Relaxed point defects in MgBeTe2 (I-42d)

Each is one defect in a periodic cell, named by the atoms that it adds and removes. Nearby atoms may have rearranged, and its site needn't be the most stable one. Unless it was free, the lattice is the bulk crystal's, which may come from another functional.

Ti in place of one Mg atom (Be12Mg11Te24Ti, charge +2), relaxed in HSE06:
48
Lattice="3.0645 -9.1936 -5.8421 3.0645 9.1936 -5.8421 9.1936 -3.0645 5.8421" pbc="T T T"
Mg 6.202 -3.055 -8.758
Mg 6.056 3.08 -8.755
Be 9.207 -0.106 -8.709
Te 4.594 -4.828 -7.334
Te 7.655 -1.266 -7.25
Te 4.61 1.262 -7.283
Be 6.142 -6.075 -5.934
Mg 9.168 3.047 -5.86
Mg 9.158 -3.11 -5.804
Be 6.114 0.001 -5.807
Be 12.186 0.032 -5.771
Mg 3.076 3.065 -5.841
Be 6.184 6.095 -5.757
Te 4.806 -7.757 -4.482
Te 13.587 -4.497 -4.483
Te 7.32 -4.639 -4.356
Te 4.846 -1.531 -4.361
Te 10.978 -1.535 -4.384
Te 7.38 1.534 -4.376
Te 4.883 4.589 -4.376
Be 12.165 3.062 -2.971
Mg 9.196 -6.123 -2.943
Be 6.098 -3.063 -2.918
Be 12.246 -2.966 -2.89
Mg 9.156 -0.012 -2.922
Mg 3.085 0.063 -2.94
Be 6.141 3.054 -2.92
Mg 9.193 6.057 -2.926
Te 7.668 -7.954 -1.498
Te 4.554 -4.319 -1.48
Te 10.745 -4.312 -1.513
Te 7.645 -1.824 -1.469
Te 10.735 1.786 -1.482
Te 10.809 -10.48 -1.381
Te 1.451 -1.751 -1.375
Te 4.608 1.816 -1.447
Te 7.654 4.31 -1.438
Be 9.196 3.011 -0.081
Mg 12.25 -6.093 -0.014
Be 9.198 -3.064 -0.048
Mg 6.168 0.011 -0.009
Te 7.927 -4.594 1.406
Te 10.455 -1.546 1.428
Te 10.437 -7.625 1.453
Te 4.361 -1.529 1.48
Te 7.979 1.547 1.473
Be 9.289 0.02 2.862
Ti 9.191 -3.054 5.814

Ti in place of one Mg atom (Be12Mg11Te24Ti, charge +1, atomic moments summing to 0.9 μB), relaxed in HSE06:
48
Lattice="3.0645 -9.1936 -5.8421 3.0645 9.1936 -5.8421 9.1936 -3.0645 5.8421" pbc="T T T"
Mg 6.163 -3.057 -8.777
Mg 6.097 3.07 -8.766
Be 9.196 -0.043 -8.745
Te 4.599 -4.842 -7.326
Te 7.653 -1.256 -7.291
Te 4.601 1.257 -7.305
Be 6.14 -6.1 -5.896
Mg 9.178 -3.08 -5.836
Be 6.117 -0.001 -5.833
Be 12.219 0.026 -5.804
Mg 9.183 3.059 -5.843
Be 6.157 6.103 -5.799
Te 4.856 -7.688 -4.451
Te 7.358 -4.608 -4.379
Te 13.528 -4.565 -4.448
Te 4.858 -1.532 -4.373
Te 10.986 -1.529 -4.385
Te 7.379 1.529 -4.383
Te 4.876 4.583 -4.384
Mg 9.192 -6.121 -2.939
Be 6.114 -3.066 -2.923
Be 12.25 -3.02 -2.917
Mg 3.075 0.029 -2.929
Mg 9.167 -0.01 -2.923
Be 6.132 3.053 -2.926
Be 12.215 3.067 -2.935
Mg 9.195 6.097 -2.915
Te 7.659 -7.936 -1.481
Te 4.58 -4.326 -1.471
Te 10.736 -4.317 -1.489
Te 7.652 -1.821 -1.463
Te 4.605 1.81 -1.456
Te 10.725 1.793 -1.475
Te 7.654 4.312 -1.456
Te 10.751 -10.447 -1.406
Te 1.513 -1.791 -1.402
Mg 12.254 -6.111 -0.009
Be 9.197 -3.066 -0.024
Mg 6.143 -0.002 -0.004
Mg 12.259 -0.006 -0.005
Be 9.187 3.033 -0.045
Te 7.936 -4.591 1.444
Te 10.442 -7.636 1.464
Te 4.339 -1.534 1.478
Te 10.449 -1.54 1.451
Te 7.952 1.532 1.467
Be 9.238 0.011 2.895
Ti 9.189 -3.057 5.83

Ti in place of one Mg atom (Be12Mg11Te24Ti, atomic moments summing to 1.6 μB), relaxed in HSE06:
48
Lattice="3.0645 -9.1936 -5.8421 3.0645 9.1936 -5.8421 9.1936 -3.0645 5.8421" pbc="T T T"
Mg 6.127 -3.061 -8.774
Te 4.596 -4.864 -7.308
Te 7.659 -1.25 -7.312
Te 4.594 1.255 -7.31
Be 6.137 -6.115 -5.855
Mg 9.193 -3.059 -5.852
Be 6.125 -0.001 -5.85
Mg 9.192 3.065 -5.839
Be 6.137 6.113 -5.846
Te 4.89 -7.651 -4.393
Te 7.388 -4.587 -4.388
Te 13.492 -4.604 -4.384
Te 4.872 -1.531 -4.386
Te 10.999 -1.528 -4.388
Te 7.381 1.531 -4.383
Te 4.871 4.592 -4.39
Be 6.133 -9.19 -2.925
Mg 3.065 -6.134 -2.93
Mg 9.192 -6.123 -2.928
Be 6.128 -3.064 -2.927
Be 12.245 -3.065 -2.922
Mg 3.062 -0.001 -2.923
Mg 9.188 -0.003 -2.924
Be 6.125 3.062 -2.928
Be 12.258 3.055 -2.927
Te 10.716 -10.429 -1.466
Te 7.659 -7.928 -1.464
Te 4.601 -4.327 -1.468
Te 10.72 -4.318 -1.458
Te 1.542 -1.827 -1.466
Te 7.658 -1.809 -1.459
Te 4.596 1.811 -1.463
Te 10.724 1.805 -1.463
Te 7.657 4.32 -1.466
Be 9.182 -9.183 -0.004
Mg 12.256 -6.126 -0.002
Be 9.187 -3.067 0
Mg 6.123 -0.004 -0.001
Mg 12.254 -0.007 -0.003
Be 9.182 3.054 -0.012
Te 10.449 -7.664 1.457
Te 7.936 -4.598 1.465
Te 4.316 -1.535 1.459
Te 10.443 -1.533 1.464
Te 7.931 1.532 1.453
Mg 6.127 -3.061 2.921
Be 9.191 0.01 2.912
Ti 9.19 -3.065 5.836

Ti in place of one Mg atom (Be12Mg11Te24Ti, charge -1, atomic moments summing to 2 μB), relaxed in HSE06:
48
Lattice="3.0645 -9.1936 -5.8421 3.0645 9.1936 -5.8421 9.1936 -3.0645 5.8421" pbc="T T T"
Mg 6.081 -3.036 -8.815
Te 4.605 -4.864 -7.311
Te 7.65 -1.251 -7.33
Te 4.589 1.247 -7.32
Be 6.155 -6.103 -5.853
Mg 9.208 -3.039 -5.867
Be 6.124 -0.002 -5.857
Ti 3.109 -9.151 -5.788
Mg 3.07 -3.066 -5.843
Te 4.948 -7.609 -4.371
Te 7.413 -4.558 -4.392
Te 13.476 -4.595 -4.436
Te 4.863 -1.515 -4.376
Te 11.013 -1.523 -4.395
Te 7.385 1.532 -4.39
Te 4.854 4.585 -4.395
Mg 3.067 -6.156 -2.96
Be 6.142 -9.188 -2.933
Mg 9.193 -6.125 -2.924
Be 6.126 -3.059 -2.928
Be 12.255 -3.1 -2.946
Mg 3.013 -0.02 -2.879
Mg 9.197 -0.007 -2.927
Be 6.115 3.062 -2.932
Be 12.266 3.057 -2.916
Te 10.73 -10.426 -1.456
Te 7.663 -7.93 -1.458
Te 4.594 -4.332 -1.477
Te 10.718 -4.319 -1.45
Te 1.508 -1.84 -1.453
Te 7.654 -1.803 -1.454
Te 4.597 1.8 -1.461
Te 10.714 1.807 -1.462
Te 7.649 4.32 -1.481
Be 9.216 -9.184 -0.031
Mg 6.13 -6.122 -0.011
Be 3.05 -3.079 -0.029
Be 9.181 -3.072 0.006
Mg 6.101 -0.024 0.031
Mg 12.241 -0.018 -0.012
Be 9.166 3.065 -0.006
Te 10.454 -7.668 1.455
Te 7.94 -4.608 1.462
Te 4.311 -1.574 1.478
Te 10.434 -1.532 1.471
Te 7.915 1.525 1.451
Be 9.16 0.005 2.931
Mg 6.193 -3.062 2.978

Ti in place of one Mg atom (Be12Mg11Te24Ti, charge -2, atomic moments summing to 1.9 μB), relaxed in HSE06:
48
Lattice="3.0645 -9.1936 -5.8421 3.0645 9.1936 -5.8421 9.1936 -3.0645 5.8421" pbc="T T T"
Mg 6.079 -3.035 -8.824
Te 4.613 -4.871 -7.302
Te 7.651 -1.251 -7.326
Te 4.587 1.237 -7.311
Mg 3.072 -3.067 -5.851
Mg 9.214 -3.034 -5.875
Be 6.131 -0.008 -5.858
Be 6.093 6.121 -5.879
Be 6.17 -6.098 -5.849
Ti 3.131 -9.14 -5.744
Te 13.472 -4.593 -4.424
Te 7.424 -4.55 -4.384
Te 4.872 -1.518 -4.372
Te 11.019 -1.529 -4.384
Te 7.379 1.535 -4.388
Te 4.847 4.589 -4.394
Te 4.966 -7.591 -4.338
Mg 3.051 -6.163 -2.965
Be 6.148 -9.194 -2.928
Mg 9.195 -6.132 -2.931
Be 6.128 -3.056 -2.926
Be 12.25 -3.107 -2.939
Mg 3.02 -0.019 -2.903
Mg 9.196 -0.007 -2.944
Be 6.109 3.068 -2.939
Te 10.742 -10.455 -1.457
Te 4.584 -4.329 -1.472
Te 1.493 -1.82 -1.465
Te 4.598 1.804 -1.461
Te 10.707 1.813 -1.46
Te 7.65 4.322 -1.482
Te 7.674 -7.944 -1.446
Te 10.712 -4.318 -1.439
Te 7.652 -1.798 -1.447
Be 9.229 -9.206 -0.029
Mg 6.127 -6.13 -0.025
Be 9.179 -3.067 0.005
Mg 6.1 -0.016 0.025
Mg 12.236 -0.016 -0.03
Be 9.166 3.069 -0.008
Te 10.452 -7.671 1.453
Te 7.931 -4.609 1.458
Te 4.299 -1.57 1.467
Te 10.433 -1.526 1.472
Te 7.919 1.522 1.455
Be 9.193 -6.135 2.916
Be 9.164 -0.003 2.932
Mg 6.177 -3.056 2.951

Ti in place of one Mg atom (Be12Mg11Te24Ti, charge -4, atomic moments summing to 2.2 μB), relaxed in HSE06:
48
Lattice="3.0645 -9.1936 -5.8421 3.0645 9.1936 -5.8421 9.1936 -3.0645 5.8421" pbc="T T T"
Ti 6.09 0.022 -11.507
Mg 6.046 2.783 -9.067
Mg 6.133 -2.938 -8.943
Te 4.693 -4.819 -7.332
Te 7.663 -1.224 -7.325
Te 4.573 1.226 -7.264
Be 6.234 -6.087 -5.868
Mg 3.094 -3.071 -5.877
Mg 9.216 -2.989 -5.873
Be 6.134 -0.031 -5.832
Te 5.072 -7.673 -4.462
Te 13.365 -4.586 -4.39
Te 7.454 -4.53 -4.382
Te 11.03 -1.505 -4.363
Te 7.393 1.54 -4.391
Te 4.868 4.574 -4.394
Te 4.863 -1.521 -4.343
Be 6.183 -9.198 -2.968
Be 6.113 3.065 -2.957
Mg 9.203 -6.126 -2.926
Be 6.104 -3.085 -2.925
Be 12.217 -3.08 -2.906
Mg 2.969 -0.016 -2.881
Mg 9.185 -0.013 -2.947
Be 12.275 3.075 -2.881
Te 4.525 -4.422 -1.559
Te 4.619 1.801 -1.493
Te 7.635 4.33 -1.477
Te 10.794 -10.394 -1.408
Te 7.682 -7.932 -1.442
Te 10.691 -4.306 -1.398
Te 1.487 -1.798 -1.398
Te 7.636 -1.81 -1.439
Te 10.693 1.814 -1.436
Be 3.05 -3.109 -0.064
Be 9.253 -9.168 0.001
Mg 6.115 -6.111 -0.041
Be 9.155 -3.056 0.034
Mg 6.071 -0.026 0.023
Mg 12.236 -0.015 -0.015
Be 9.122 3.058 -0.007
Te 10.46 -7.618 1.468
Te 7.913 -4.607 1.492
Te 4.34 -1.628 1.483
Te 10.408 -1.499 1.487
Te 7.895 1.514 1.455
Mg 6.23 -3.035 3.04
Be 9.187 0.054 2.952

Ti in place of one Mg atom (Be12Mg11Te24Ti, charge -3, atomic moments summing to 1.9 μB), relaxed in HSE06:
48
Lattice="3.0645 -9.1936 -5.8421 3.0645 9.1936 -5.8421 9.1936 -3.0645 5.8421" pbc="T T T"
Ti 6.157 0.052 -11.592
Mg 5.346 2.045 -9.701
Mg 6.135 -2.947 -8.848
Te 4.648 -4.82 -7.306
Te 7.673 -1.196 -7.298
Te 4.522 1.215 -7.137
Be 6.2 -6.102 -5.832
Mg 3.104 -3.059 -5.778
Mg 9.209 -2.975 -5.815
Be 6.15 0.005 -5.785
Mg 3.052 3.087 -5.782
Te 5.047 -7.622 -4.386
Te 7.429 -4.524 -4.365
Te 13.449 -4.538 -4.365
Te 7.424 1.574 -4.359
Te 4.889 4.633 -4.374
Te 4.914 -1.517 -4.306
Te 11.031 -1.483 -4.319
Be 6.177 -9.144 -2.945
Mg 9.162 -6.105 -2.889
Mg 3.034 0.019 -2.908
Mg 9.202 0.026 -2.892
Be 6.142 3.105 -2.929
Be 6.115 -3.084 -2.834
Be 12.243 -3.086 -2.84
Te 4.527 -4.372 -1.551
Te 4.637 1.833 -1.472
Te 7.667 4.388 -1.452
Te 10.75 -10.392 -1.414
Te 7.664 -7.91 -1.409
Te 10.688 -4.337 -1.376
Te 1.54 -1.787 -1.419
Te 7.67 -1.776 -1.407
Te 10.722 1.852 -1.404
Mg 6.084 -6.043 -0.069
Be 3.122 -3.086 -0.06
Be 9.248 -9.126 0.038
Be 9.166 3.121 0.04
Be 9.167 -3.055 0.063
Mg 6.115 0.013 0.062
Te 10.467 -7.603 1.525
Te 7.915 -4.597 1.501
Te 4.323 -1.542 1.482
Te 10.413 -1.491 1.513
Te 7.913 1.575 1.491
Mg 6.19 -2.989 2.938
Be 9.21 -6.081 2.963
Be 9.16 0.032 2.956

Co in place of one Mg atom (Be12CoMg11Te24, charge +1, atomic moments summing to 2 μB), loosely relaxed in r2SCAN+rVV10:
48
Lattice="3.0645 -9.1936 -5.8421 3.0645 9.1936 -5.8421 9.1936 -3.0645 5.8421" pbc="T T T"
Mg 6.156 -3.026 -8.817
Be 9.183 -0.056 -8.79
Te 4.618 -4.816 -7.33
Te 7.64 -1.263 -7.296
Te 4.598 1.273 -7.323
Be 6.116 -6.126 -5.884
Mg 9.143 -3.092 -5.839
Be 6.105 0.011 -5.84
Be 12.226 0.028 -5.826
Mg 3.071 3.055 -5.841
Be 6.134 6.125 -5.785
Te 4.775 -7.75 -4.51
Te 13.612 -4.509 -4.516
Te 7.338 -4.626 -4.363
Te 4.827 -1.515 -4.363
Te 10.956 -1.516 -4.417
Te 7.392 1.535 -4.391
Te 4.867 4.576 -4.369
Mg 3.041 -6.139 -2.976
Mg 9.197 -6.124 -2.951
Be 12.276 -2.994 -2.983
Be 6.092 -3.057 -2.921
Mg 3.051 0.01 -2.864
Mg 9.159 -0.009 -2.931
Be 6.136 3.041 -2.916
Be 12.206 3.099 -2.889
Mg 9.231 6.094 -2.858
Te 7.649 -7.925 -1.516
Te 4.544 -4.325 -1.487
Te 10.761 -4.323 -1.535
Te 7.655 -1.818 -1.467
Te 10.717 1.768 -1.471
Te 4.614 1.788 -1.43
Te 7.648 4.311 -1.435
Te 10.817 -10.52 -1.347
Te 1.447 -1.73 -1.326
Mg 6.115 -6.121 -0.02
Mg 12.253 -6.104 -0.015
Be 9.217 -3.061 -0.03
Mg 6.163 -0.009 0.02
Be 9.22 3.051 -0.026
Te 7.934 -4.586 1.437
Te 10.446 -7.617 1.466
Te 4.382 -1.561 1.5
Te 10.475 -1.556 1.468
Te 7.964 1.523 1.488
Be 9.262 -0.011 2.942
Co 9.191 -3.057 5.825

Co in place of one Mg atom (Be12CoMg11Te24, charge +3, atomic moments summing to 2 μB), relaxed in r2SCAN+rVV10:
48
Lattice="3.0645 -9.1936 -5.8421 3.0645 9.1936 -5.8421 9.1936 -3.0645 5.8421" pbc="T T T"
Mg 6.152 -3.023 -8.807
Be 9.186 -0.065 -8.741
Te 4.621 -4.836 -7.331
Te 7.633 -1.257 -7.292
Te 4.606 1.268 -7.33
Be 6.11 -6.138 -5.853
Mg 3.077 3.071 -5.853
Mg 9.148 -3.101 -5.819
Be 6.113 0.006 -5.805
Be 12.237 0.022 -5.802
Be 6.147 6.126 -5.773
Te 4.761 -7.766 -4.525
Te 13.609 -4.496 -4.531
Te 7.324 -4.622 -4.371
Te 4.825 -1.52 -4.373
Te 10.988 -1.54 -4.43
Te 7.368 1.564 -4.398
Te 4.878 4.582 -4.388
Mg 3.042 -6.145 -2.983
Mg 9.199 -6.14 -2.959
Be 6.094 -3.073 -2.898
Be 12.28 -3.005 -2.945
Mg 3.038 0.014 -2.861
Mg 9.175 -0.013 -2.945
Be 6.137 3.053 -2.873
Be 12.219 3.101 -2.869
Mg 9.245 6.105 -2.864
Te 10.739 -4.312 -1.551
Te 7.671 -7.943 -1.521
Te 4.521 -4.314 -1.504
Te 7.657 -1.814 -1.49
Te 10.702 1.8 -1.492
Te 10.833 -10.526 -1.35
Te 4.593 1.803 -1.442
Te 7.671 4.322 -1.441
Te 1.433 -1.722 -1.337
Mg 6.11 -6.136 -0.046
Mg 12.253 -6.107 -0.022
Be 9.224 -3.066 -0.009
Mg 6.158 -0.003 0.02
Be 9.225 3.054 0.006
Co 12.254 6.127 0.001
Te 7.934 -4.607 1.402
Te 10.468 -1.531 1.436
Te 10.426 -7.598 1.45
Te 4.354 -1.535 1.483
Te 7.984 1.505 1.475
Be 9.266 -0.027 2.962

Co in place of one Mg atom (Be12CoMg11Te24, charge -1, atomic moments summing to 1.9 μB), relaxed in r2SCAN+rVV10:
48
Lattice="3.0645 -9.1936 -5.8421 3.0645 9.1936 -5.8421 9.1936 -3.0645 5.8421" pbc="T T T"
Co 6.131 0.005 -11.543
Mg 6.093 -3.017 -8.835
Te 4.618 -4.839 -7.324
Te 7.648 -1.266 -7.32
Te 4.598 1.269 -7.335
Be 6.123 -6.137 -5.851
Mg 9.18 -3.067 -5.86
Be 6.114 0.002 -5.859
Mg 3.069 -3.07 -5.844
Te 4.845 -7.711 -4.469
Te 13.546 -4.54 -4.474
Te 7.387 -4.595 -4.375
Te 4.835 -1.508 -4.37
Te 10.982 -1.527 -4.403
Te 7.4 1.54 -4.406
Te 4.846 4.596 -4.393
Be 6.121 -9.186 -2.965
Mg 3.091 -6.169 -3.001
Be 12.268 -3.082 -2.97
Mg 9.195 -6.13 -2.928
Be 6.106 -3.058 -2.928
Mg 9.19 0 -2.938
Be 6.125 3.067 -2.94
Mg 3 -0.029 -2.847
Te 7.678 -7.94 -1.481
Te 4.555 -4.324 -1.491
Te 10.733 -4.332 -1.473
Te 7.657 -1.796 -1.465
Te 4.609 1.795 -1.467
Te 10.714 1.792 -1.469
Te 7.656 4.325 -1.47
Te 10.847 -10.548 -1.36
Te 1.409 -1.707 -1.358
Be 9.249 -9.226 -0.031
Mg 6.131 -6.115 -0.041
Be 9.199 -3.065 -0.001
Be 3.007 -3.029 -0.029
Mg 6.123 -0.004 0.021
Mg 12.256 -0.01 -0.017
Be 9.195 3.066 0.01
Te 7.917 -4.596 1.447
Te 10.464 -7.645 1.469
Te 4.349 -1.563 1.475
Te 10.47 -1.535 1.462
Te 7.926 1.52 1.48
Be 9.207 -6.094 2.954
Mg 6.192 -3.035 2.987
Be 9.183 -0.035 2.965

Co in place of one Mg atom (Be12CoMg11Te24, charge -3), relaxed in r2SCAN+rVV10:
48
Lattice="3.0645 -9.1936 -5.8421 3.0645 9.1936 -5.8421 9.1936 -3.0645 5.8421" pbc="T T T"
Co 6.127 0.01 -11.662
Mg 6.056 -2.939 -8.871
Te 4.647 -4.848 -7.317
Te 7.662 -1.26 -7.31
Te 4.606 1.279 -7.317
Be 6.135 0.009 -5.854
Be 6.082 -6.224 -5.811
Mg 3.094 -3.079 -5.843
Mg 9.185 -3.056 -5.828
Mg 3.068 3.064 -5.844
Te 4.757 -7.845 -4.555
Te 13.65 -4.408 -4.543
Te 7.387 -4.609 -4.364
Te 4.85 -1.495 -4.358
Te 11.004 -1.511 -4.386
Te 7.417 1.562 -4.393
Te 4.841 4.62 -4.375
Mg 3.13 -6.257 -3.076
Be 6.088 -9.152 -2.997
Be 12.324 -3.11 -2.988
Mg 9.199 -6.125 -2.901
Be 6.112 -3.061 -2.922
Mg 9.219 0.023 -2.921
Be 6.118 3.092 -2.923
Mg 2.949 -0.051 -2.805
Te 7.681 -7.946 -1.47
Te 4.542 -4.328 -1.503
Te 10.746 -4.324 -1.453
Te 7.659 -1.777 -1.451
Te 4.616 1.777 -1.464
Te 7.667 4.358 -1.465
Te 10.724 1.826 -1.441
Te 10.912 -10.574 -1.297
Te 1.367 -1.656 -1.284
Be 9.306 -9.225 -0.051
Mg 6.142 -6.095 -0.059
Be 2.99 -3.001 -0.051
Be 9.198 -3.065 0.016
Mg 6.129 0.008 0.076
Be 9.24 3.168 0.06
Te 10.493 -7.648 1.488
Te 7.931 -4.599 1.47
Te 4.353 -1.576 1.495
Te 10.465 -1.521 1.48
Te 7.945 1.564 1.493
Be 9.266 -6.062 2.995
Mg 6.259 -2.997 3.032
Be 9.158 -0.041 3.007

Co in place of one Mg atom (Be12CoMg11Te24, charge -2, atomic moments summing to 1.7 μB), relaxed in r2SCAN+rVV10:
48
Lattice="3.0645 -9.1936 -5.8421 3.0645 9.1936 -5.8421 9.1936 -3.0645 5.8421" pbc="T T T"
Co 6.137 -0.008 -11.541
Mg 6.085 -3 -8.825
Te 4.622 -4.865 -7.324
Te 7.664 -1.255 -7.32
Te 4.601 1.258 -7.327
Be 6.132 -6.162 -5.851
Mg 3.077 -3.078 -5.866
Mg 9.188 -3.061 -5.851
Be 6.12 -0.007 -5.86
Te 4.84 -7.733 -4.487
Te 13.554 -4.534 -4.492
Te 7.393 -4.599 -4.377
Te 4.841 -1.516 -4.372
Te 11.009 -1.532 -4.397
Te 7.399 1.542 -4.405
Te 4.843 4.613 -4.39
Be 6.117 -9.173 -2.982
Mg 3.093 -6.2 -3.016
Be 12.292 -3.11 -2.97
Mg 9.196 -0.002 -2.951
Mg 9.194 -6.141 -2.932
Be 6.104 -3.066 -2.935
Mg 2.993 -0.029 -2.883
Be 6.118 3.074 -2.948
Te 7.676 -7.954 -1.473
Te 4.549 -4.333 -1.496
Te 10.734 -4.342 -1.47
Te 7.649 -1.792 -1.467
Te 4.601 1.791 -1.486
Te 10.715 1.796 -1.468
Te 7.654 4.335 -1.476
Te 10.852 -10.573 -1.361
Te 1.402 -1.699 -1.377
Mg 6.127 -6.127 -0.062
Be 2.995 -3.024 -0.055
Be 9.27 -9.239 -0.046
Be 9.191 -3.069 -0.015
Mg 6.115 0.003 0.009
Mg 12.261 -0.009 -0.021
Be 9.19 3.078 0.004
Te 7.926 -4.611 1.435
Te 10.477 -7.663 1.46
Te 4.337 -1.571 1.464
Te 10.449 -1.526 1.453
Te 7.932 1.518 1.473
Be 9.224 -6.103 2.943
Mg 6.194 -3.044 2.957
Be 9.16 -0.046 2.967

Co in place of one Mg atom (Be12CoMg11Te24, atomic moments summing to 2.7 μB), loosely relaxed in r2SCAN+rVV10:
48
Lattice="3.0645 -9.1936 -5.8421 3.0645 9.1936 -5.8421 9.1936 -3.0645 5.8421" pbc="T T T"
Mg 6.128 -3.031 -8.789
Be 9.173 -0.027 -8.782
Te 4.608 -4.845 -7.32
Te 7.654 -1.271 -7.283
Te 4.599 1.278 -7.303
Be 6.1 -6.159 -5.866
Mg 9.16 -3.092 -5.823
Be 6.115 0.004 -5.837
Be 12.263 -0.016 -5.836
Mg 3.069 3.072 -5.845
Be 6.107 6.148 -5.825
Te 4.789 -7.748 -4.461
Te 13.598 -4.51 -4.455
Te 7.348 -4.633 -4.365
Te 4.836 -1.522 -4.373
Te 10.974 -1.533 -4.39
Te 7.395 1.54 -4.385
Te 4.859 4.6 -4.373
Mg 3.058 -6.15 -2.965
Mg 9.196 -6.132 -2.933
Be 6.1 -3.065 -2.923
Be 12.281 -3.043 -2.947
Mg 3.04 0.001 -2.894
Mg 9.184 0.001 -2.928
Be 6.132 3.064 -2.919
Mg 9.225 6.123 -2.889
Te 7.667 -7.942 -1.491
Te 4.553 -4.323 -1.479
Te 10.744 -4.332 -1.497
Te 7.655 -1.801 -1.471
Te 4.607 1.789 -1.456
Te 10.723 1.794 -1.472
Te 10.809 -10.514 -1.395
Te 1.452 -1.728 -1.393
Te 7.658 4.332 -1.447
Mg 6.119 -6.128 -0.031
Mg 12.255 -6.127 -0.011
Be 9.205 -3.064 -0.026
Mg 6.152 0.007 0.013
Be 9.229 3.083 -0.009
Te 7.92 -4.593 1.427
Te 10.47 -1.536 1.445
Te 10.454 -7.639 1.464
Te 4.358 -1.542 1.475
Te 7.958 1.544 1.474
Be 9.173 -6.1 2.926
Be 9.217 -0.017 2.928
Co 9.189 -3.062 5.83

Co in place of one Mg atom (Be12CoMg11Te24, charge +2, atomic moments summing to 3.9 μB), loosely relaxed in r2SCAN+rVV10:
48
Lattice="3.0645 -9.1936 -5.8421 3.0645 9.1936 -5.8421 9.1936 -3.0645 5.8421" pbc="T T T"
Mg 6.137 -3.032 -8.772
Be 9.18 -0.072 -8.743
Te 4.613 -4.85 -7.321
Te 7.648 -1.278 -7.261
Te 4.609 1.275 -7.296
Be 6.109 -6.147 -5.88
Mg 9.15 -3.111 -5.801
Co 15.302 -3.056 -5.837
Be 6.124 -0.003 -5.807
Be 12.258 -0.001 -5.817
Mg 3.073 3.069 -5.836
Be 6.126 6.14 -5.809
Te 4.784 -7.783 -4.491
Te 13.611 -4.492 -4.489
Te 7.326 -4.646 -4.364
Te 4.829 -1.527 -4.372
Te 10.995 -1.543 -4.4
Te 7.378 1.564 -4.389
Te 4.865 4.605 -4.379
Mg 3.048 -6.159 -2.973
Mg 9.193 -6.152 -2.947
Be 6.099 -3.084 -2.916
Be 12.283 -3.02 -2.916
Mg 3.055 0.023 -2.896
Mg 9.188 -0.003 -2.938
Be 6.139 3.076 -2.9
Be 12.215 3.093 -2.917
Mg 9.223 6.115 -2.893
Te 7.665 -7.955 -1.494
Te 4.526 -4.319 -1.496
Te 10.739 -4.329 -1.531
Te 7.654 -1.808 -1.488
Te 4.605 1.804 -1.456
Te 10.717 1.805 -1.485
Te 10.823 -10.534 -1.365
Te 1.439 -1.681 -1.373
Te 7.665 4.339 -1.441
Mg 6.114 -6.138 -0.052
Mg 12.257 -6.124 -0.021
Be 9.223 -3.066 -0.024
Mg 6.16 0.015 0.018
Be 9.22 3.073 -0.021
Te 7.912 -4.59 1.4
Te 10.458 -1.529 1.437
Te 10.438 -7.61 1.463
Te 4.353 -1.537 1.468
Te 7.978 1.533 1.47
Be 9.246 -0.004 2.921

Co in place of one Mg atom (Be12CoMg11Te24, charge +1, atomic moments summing to 3.4 μB), relaxed in HSE06:
48
Lattice="3.0645 -9.1936 -5.8421 3.0645 9.1936 -5.8421 9.1936 -3.0645 5.8421" pbc="T T T"
Mg 6.166 -3.045 -8.774
Be 9.183 -0.049 -8.766
Mg 6.089 3.063 -8.781
Te 4.604 -4.853 -7.316
Te 7.655 -1.256 -7.278
Te 4.597 1.263 -7.299
Be 6.112 -6.144 -5.87
Mg 9.165 -3.088 -5.818
Be 6.115 0.007 -5.831
Be 12.242 0.001 -5.833
Mg 3.072 3.074 -5.844
Be 6.123 6.138 -5.815
Te 4.791 -7.735 -4.457
Te 7.336 -4.63 -4.367
Te 13.577 -4.529 -4.449
Te 4.852 -1.526 -4.368
Te 10.991 -1.527 -4.396
Te 7.378 1.541 -4.382
Te 4.881 4.597 -4.376
Mg 9.196 -6.131 -2.943
Be 6.099 -3.066 -2.921
Be 12.269 -3.01 -2.935
Mg 3.062 0.033 -2.914
Mg 9.175 0 -2.926
Be 6.136 3.061 -2.916
Be 12.217 3.089 -2.925
Mg 9.207 6.091 -2.911
Te 7.661 -7.95 -1.499
Te 4.554 -4.316 -1.478
Te 10.746 -4.318 -1.507
Te 7.654 -1.822 -1.472
Te 10.727 1.807 -1.47
Te 10.795 -10.507 -1.399
Te 1.471 -1.743 -1.396
Te 4.602 1.808 -1.447
Te 7.659 4.318 -1.438
Mg 6.115 -6.135 -0.025
Mg 12.253 -6.112 -0.01
Be 9.203 -3.06 -0.032
Mg 6.153 -0.003 -0.001
Be 9.221 3.067 -0.02
Te 7.941 -4.596 1.424
Te 10.455 -1.538 1.444
Te 10.436 -7.64 1.455
Te 4.341 -1.538 1.473
Te 7.969 1.528 1.472
Be 9.248 -0.009 2.916
Co 9.188 -3.068 5.83
